Relaxed structures: MoTe2 on HgI2

In the stack, the two sheets are strained by up to about 3% to share a cell.

The stack (Hg11I22Mo18Te36), relaxed in r2SCAN+rVV10:
87
Lattice="9.5616 0 0 -3.9559 21.1599 0 0 0 24.9868" pbc="T T F"
I 7.642 0.961 6.966
I 3.805 2.887 6.966
I -0.031 4.81 6.967
I 5.693 6.734 6.965
I 1.856 8.657 6.965
I 7.583 10.58 6.968
I 3.747 12.503 6.968
I -0.088 14.427 6.968
I 5.64 16.35 6.967
I 1.804 18.273 6.964
I -2.038 20.197 6.964
Hg 5.723 1.924 8.79
Hg 1.888 3.85 8.795
Hg 7.613 5.776 8.798
Hg 3.777 7.695 8.795
Hg -0.059 9.615 8.794
Hg 5.665 11.541 8.794
Hg 1.828 13.465 8.795
Hg -2.008 15.39 8.8
Hg 3.719 17.314 8.797
Hg -0.118 19.233 8.79
Hg 5.605 21.157 8.793
I 0.942 1.921 10.618
I 6.664 3.852 10.623
I 2.83 5.775 10.637
I -1.005 7.692 10.64
I 4.716 9.614 10.636
I 0.88 11.54 10.635
I 6.614 13.465 10.634
I 2.781 15.393 10.63
I -1.059 17.32 10.635
I 4.664 19.235 10.639
I 0.827 21.152 10.627
Te 4.413 0.962 14.427
Te 1.009 2.133 14.44
Te 7.166 3.299 14.433
Te 3.757 4.474 14.416
Te 0.347 5.652 14.407
Te 6.501 6.829 14.405
Te 3.095 8.007 14.408
Te -0.309 9.188 14.415
Te 5.85 10.364 14.42
Te 2.443 11.535 14.418
Te -0.97 12.709 14.415
Te 5.178 13.884 14.42
Te 1.77 15.056 14.425
Te -1.634 16.227 14.42
Te 4.524 17.406 14.41
Te 1.119 18.586 14.405
Te -2.289 19.764 14.406
Te 3.864 20.943 14.412
Mo 0.307 0.166 16.192
Mo 6.463 1.343 16.199
Mo 3.058 2.525 16.202
Mo -0.351 3.702 16.2
Mo 5.802 4.874 16.191
Mo 2.395 6.047 16.184
Mo -1.011 7.223 16.183
Mo 5.144 8.399 16.184
Mo 1.739 9.575 16.188
Mo -1.667 10.753 16.193
Mo 4.485 11.927 16.195
Mo 1.076 13.098 16.194
Mo -2.332 14.273 16.193
Mo 3.823 15.453 16.192
Mo 0.416 16.631 16.189
Mo -2.99 17.805 16.185
Mo 3.166 18.98 16.184
Mo -0.242 20.154 16.186
Te 4.414 0.95 17.969
Te 1.006 2.128 17.971
Te 7.16 3.306 17.97
Te 3.756 4.485 17.967
Te 0.349 5.66 17.963
Te 6.503 6.833 17.96
Te 3.096 8.006 17.96
Te -0.31 9.18 17.962
Te 5.844 10.355 17.965
Te 2.437 11.532 17.967
Te -0.971 12.709 17.968
Te 5.182 13.885 17.968
Te 1.775 15.061 17.966
Te -1.631 16.236 17.963
Te 4.525 17.413 17.961
Te 1.119 18.588 17.961
Te -2.288 19.76 17.962
Te 3.866 20.933 17.966
